Relaxed point defects in AlOF (Pmn21)

Each is one defect in a periodic cell, named by the atoms that it adds and removes. Nearby atoms may have rearranged, and its site needn't be the most stable one. Unless it was free, the lattice is the bulk crystal's, which may come from another functional.

One interstitial Na atom (Al32F32NaO32, charge +1), loosely relaxed in r2SCAN:
97
Lattice="5.7178 8.7588 0 5.7178 -8.7588 0 5.7178 0 -8.964" pbc="T T T"
Al 11.435 5.643 -8.959
Na 11.436 -4.027 -8.768
F 10.215 0.123 -8.318
F 12.662 0.124 -8.312
F 7.111 0.24 -8.117
F 15.756 0.241 -8.118
F 10.068 4.58 -8.048
F 12.802 4.581 -8.047
F 9.602 -4.215 -7.939
F 13.269 -4.218 -7.937
O 11.435 -6.227 -7.657
O 8.606 -1.876 -7.596
O 14.266 -1.879 -7.596
O 8.621 2.3 -7.59
O 14.252 2.303 -7.589
O 11.435 2.447 -7.568
O 11.435 6.815 -7.604
O 11.435 -1.95 -7.449
Al 9.954 -5.731 -6.759
Al 7.139 -1.308 -6.771
Al 7.2 3.025 -6.763
Al 10.013 7.451 -6.77
Al 9.999 3.055 -6.736
Al 12.871 3.056 -6.737
Al 9.968 -1.388 -6.572
Al 12.904 -1.389 -6.573
F 5.717 -0.243 -5.852
F 8.528 -4.694 -5.795
F 11.434 -4.654 -5.836
F 8.629 -0.256 -5.827
F 11.435 -0.287 -5.768
F 14.241 -0.256 -5.828
F 8.626 4.064 -5.796
F 11.435 4.141 -5.818
O 9.997 -6.868 -5.38
O 7.166 -2.442 -5.383
O 7.156 1.891 -5.381
O 10.018 1.894 -5.379
O 12.853 1.895 -5.379
O 9.985 6.319 -5.383
O 10.004 -2.561 -5.303
O 12.866 -2.562 -5.304
Al 5.716 -3.121 -4.593
Al 8.553 -7.481 -4.518
Al 8.548 -3.175 -4.516
Al 11.435 1.228 -4.547
Al 5.718 1.294 -4.537
Al 8.6 1.278 -4.518
Al 8.605 5.582 -4.516
Al 11.435 -3.185 -4.448
F 7.159 -4.195 -3.696
F 9.993 4.563 -3.694
F 10.025 -4.238 -3.58
F 4.264 0.157 -3.625
F 7.171 0.159 -3.628
F 9.98 0.158 -3.632
F 12.891 0.159 -3.632
F 7.129 4.521 -3.582
O 5.719 -2 -3.179
O 11.436 2.311 -3.174
O 8.573 -6.352 -3.141
O 8.622 -2.047 -3.127
O 11.436 -2.01 -3.098
O 5.718 2.376 -3.125
O 8.58 2.406 -3.141
O 8.529 6.711 -3.128
Al 4.237 -1.358 -2.447
Al 7.198 -1.354 -2.443
Al 7.115 -5.717 -2.345
Al 10.02 -1.348 -2.251
Al 10.037 3.04 -2.345
Al 4.278 3.089 -2.321
Al 7.158 3.089 -2.32
Al 7.133 7.412 -2.25
F 5.717 -4.649 -1.721
F 5.721 -0.202 -1.486
F 8.497 -4.552 -1.418
F 2.801 -0.195 -1.422
F 8.631 -0.197 -1.425
F 11.436 -0.249 -1.39
F 5.718 4.137 -1.392
F 8.654 4.206 -1.417
O 7.12 -6.774 -0.898
O 4.265 2 -0.907
O 7.171 2 -0.906
O 10.031 1.982 -0.897
O 9.991 -2.456 -0.842
O 4.326 -2.218 -0.845
O 7.109 -2.221 -0.844
O 7.161 6.304 -0.841
Al 5.718 -1.403 -0.103
Al 2.828 1.319 -0.111
Al 8.605 1.318 -0.107
Al 5.718 1.533 -0.054
Al 5.718 -7.452 -0.041
Al 2.911 -3.037 -0.013
Al 8.524 -3.039 -0.013

One interstitial Na atom (Al32F32NaO32, charge -1), loosely relaxed in r2SCAN:
97
Lattice="5.7178 8.7588 0 5.7178 -8.7588 0 5.7178 0 -8.964" pbc="T T T"
Na 12.835 -4.999 -8.942
F 7.15 0.219 -8.087
F 9.917 0.242 -8.085
F 15.806 0.241 -8.086
F 12.864 0.306 -8.068
F 12.867 4.552 -8.053
F 9.851 -4.205 -7.987
F 10.168 4.556 -7.983
O 11.485 -6.313 -7.586
O 8.568 -1.965 -7.606
O 11.424 -1.8 -7.57
O 14.304 -1.805 -7.571
O 11.43 2.392 -7.624
O 14.298 2.391 -7.625
O 8.522 2.452 -7.587
O 11.444 6.797 -7.609
F 12.865 -4.137 -7.101
Al 9.996 -5.67 -6.788
Al 7.147 -1.349 -6.758
Al 12.864 3.028 -6.796
Al 10.01 3.091 -6.79
Al 9.965 -1.319 -6.731
Al 12.865 -1.304 -6.67
Al 10.046 7.441 -6.736
Al 7.144 3.013 -6.571
F 5.741 -0.261 -5.862
F 8.557 -0.261 -5.86
F 8.541 -4.644 -5.824
F 11.447 -0.245 -5.794
F 14.283 -0.246 -5.798
F 11.479 4.117 -5.824
F 11.234 -4.714 -5.593
F 8.784 4.051 -5.593
O 9.996 -6.883 -5.442
O 10.001 -2.454 -5.361
O 10.017 1.88 -5.442
O 12.866 1.902 -5.414
O 10.016 6.308 -5.364
O 7.148 -2.441 -5.343
O 12.866 -2.439 -5.295
O 7.147 1.869 -5.279
Al 8.57 -7.547 -4.61
Al 11.443 1.212 -4.611
Al 5.713 -3.154 -4.54
Al 8.584 -3.155 -4.539
Al 11.421 -3.125 -4.508
Al 5.654 1.297 -4.508
Al 8.641 1.299 -4.509
Al 8.597 5.635 -4.514
F 7.15 -4.232 -3.713
F 4.311 0.155 -3.716
F 9.982 0.159 -3.716
F 12.866 0.15 -3.672
F 9.957 -4.178 -3.59
F 7.146 0.208 -3.597
F 7.143 4.552 -3.585
F 10.056 4.581 -3.594
O 8.606 -6.483 -3.209
O 11.409 2.275 -3.209
O 5.69 -2 -3.145
O 8.606 -1.998 -3.146
O 11.433 -2.004 -3.102
O 5.695 2.405 -3.121
O 8.598 2.407 -3.121
O 8.581 6.75 -3.105
Al 7.148 -1.246 -2.586
Al 7.148 -5.841 -2.451
Al 4.265 -1.312 -2.273
Al 10.029 -1.313 -2.269
Al 4.24 3.036 -2.299
Al 10.055 3.034 -2.302
Al 7.146 3.067 -2.288
Al 7.15 7.366 -2.232
F 5.767 -4.735 -1.658
F 8.52 -4.738 -1.65
F 5.333 -0.052 -1.462
F 8.961 -0.051 -1.465
F 2.79 -0.271 -1.385
F 11.501 -0.269 -1.375
F 5.709 4.127 -1.38
F 8.58 4.128 -1.381
O 7.146 -6.892 -0.938
O 4.318 -2.429 -0.868
O 9.971 -2.434 -0.867
O 7.149 -1.469 -0.909
O 7.146 1.896 -0.935
O 4.234 2.017 -0.836
O 10.061 2.017 -0.837
O 7.146 6.236 -0.843
Al 5.937 -2.595 -0.16
Al 8.351 -2.606 -0.16
Al 5.697 1.297 -0.076
Al 8.595 1.299 -0.079
Al 5.721 -7.498 -0.012
Al 2.908 -3.148 -0.002
Al 2.855 1.27 -0.008
Al 5.666 5.611 -0.002

One interstitial Na atom (Al32F32NaO32, atomic moments summing to 0.5 μB), loosely relaxed in r2SCAN:
97
Lattice="5.7178 8.7588 0 5.7178 -8.7588 0 5.7178 0 -8.964" pbc="T T T"
F 7.151 0.213 -8.645
F 10.11 -4.215 -8.177
F 9.988 0.216 -8.158
F 15.745 0.215 -8.157
F 9.893 4.541 -8.173
F 12.864 -4.149 -8.107
F 12.866 0.232 -8.124
F 12.874 4.595 -8.129
O 11.49 -6.401 -7.582
O 8.686 -2.133 -7.632
O 11.434 -1.912 -7.604
O 14.297 -1.912 -7.604
O 8.52 2.357 -7.579
O 11.427 2.416 -7.631
O 14.303 2.415 -7.627
O 11.328 6.619 -7.633
Al 7.147 -1.863 -6.855
Al 10.016 -5.699 -6.793
Al 12.866 -1.264 -6.766
Al 9.995 3.061 -6.797
Al 12.865 3.07 -6.793
Al 9.991 -1.285 -6.738
Na 7.131 0.629 -6.718
Al 7.146 3.206 -6.742
Al 10.023 7.468 -6.737
F 8.622 -4.62 -5.919
F 11.455 -4.574 -5.911
F 11.478 -0.187 -5.858
F 14.25 -0.189 -5.856
F 11.395 4.138 -5.922
F 8.552 4.185 -5.908
F 5.382 -0.131 -5.715
F 8.903 -0.124 -5.724
O 10.02 -2.443 -5.363
O 12.865 -2.413 -5.389
O 12.865 1.99 -5.379
O 9.995 6.308 -5.364
O 9.997 -6.723 -5.338
O 7.148 -2.678 -5.334
O 10.016 2.039 -5.34
O 7.144 2.063 -5.27
Al 8.57 -7.418 -4.539
Al 5.673 -3.103 -4.477
Al 8.625 -3.1 -4.48
Al 11.453 -3.046 -4.531
Al 11.441 1.342 -4.54
Al 5.674 1.353 -4.463
Al 8.618 1.355 -4.471
Al 8.56 5.709 -4.534
F 10.005 -4.142 -3.625
F 4.264 0.283 -3.571
F 7.145 0.266 -3.622
F 10.032 0.281 -3.578
F 12.866 0.25 -3.643
F 7.147 4.623 -3.648
F 10.01 4.613 -3.622
F 7.144 -4.164 -3.525
O 5.72 -1.913 -3.151
O 8.575 -1.914 -3.151
O 8.575 -6.3 -3.148
O 11.442 -1.938 -3.142
O 5.705 2.477 -3.092
O 8.589 2.475 -3.095
O 11.437 2.455 -3.146
O 8.572 6.818 -3.146
Al 7.146 -5.603 -2.354
Al 4.284 -1.262 -2.318
Al 7.148 -1.29 -2.291
Al 10.009 -1.259 -2.319
Al 4.261 3.11 -2.283
Al 7.148 3.076 -2.265
Al 10.032 3.11 -2.285
Al 7.15 7.496 -2.311
F 2.899 -0.171 -1.502
F 11.395 -0.168 -1.499
F 5.671 -4.552 -1.429
F 8.625 -4.551 -1.43
F 5.73 -0.197 -1.394
F 8.566 -0.196 -1.395
F 5.734 4.203 -1.371
F 8.561 4.2 -1.377
O 7.148 -6.629 -0.938
O 4.308 -2.397 -0.934
O 7.148 -2.416 -0.893
O 9.987 -2.395 -0.933
O 4.295 1.995 -0.894
O 7.148 1.96 -0.883
O 9.998 1.997 -0.895
O 7.15 6.372 -0.901
Al 5.742 -7.39 -0.152
Al 2.89 -3.098 -0.151
Al 5.69 5.666 -0.159
Al 5.71 1.294 -0.056
Al 8.585 1.295 -0.054
Al 2.834 1.368 -0.147
Al 5.711 -3.028 -0.036
Al 8.585 -3.029 -0.035
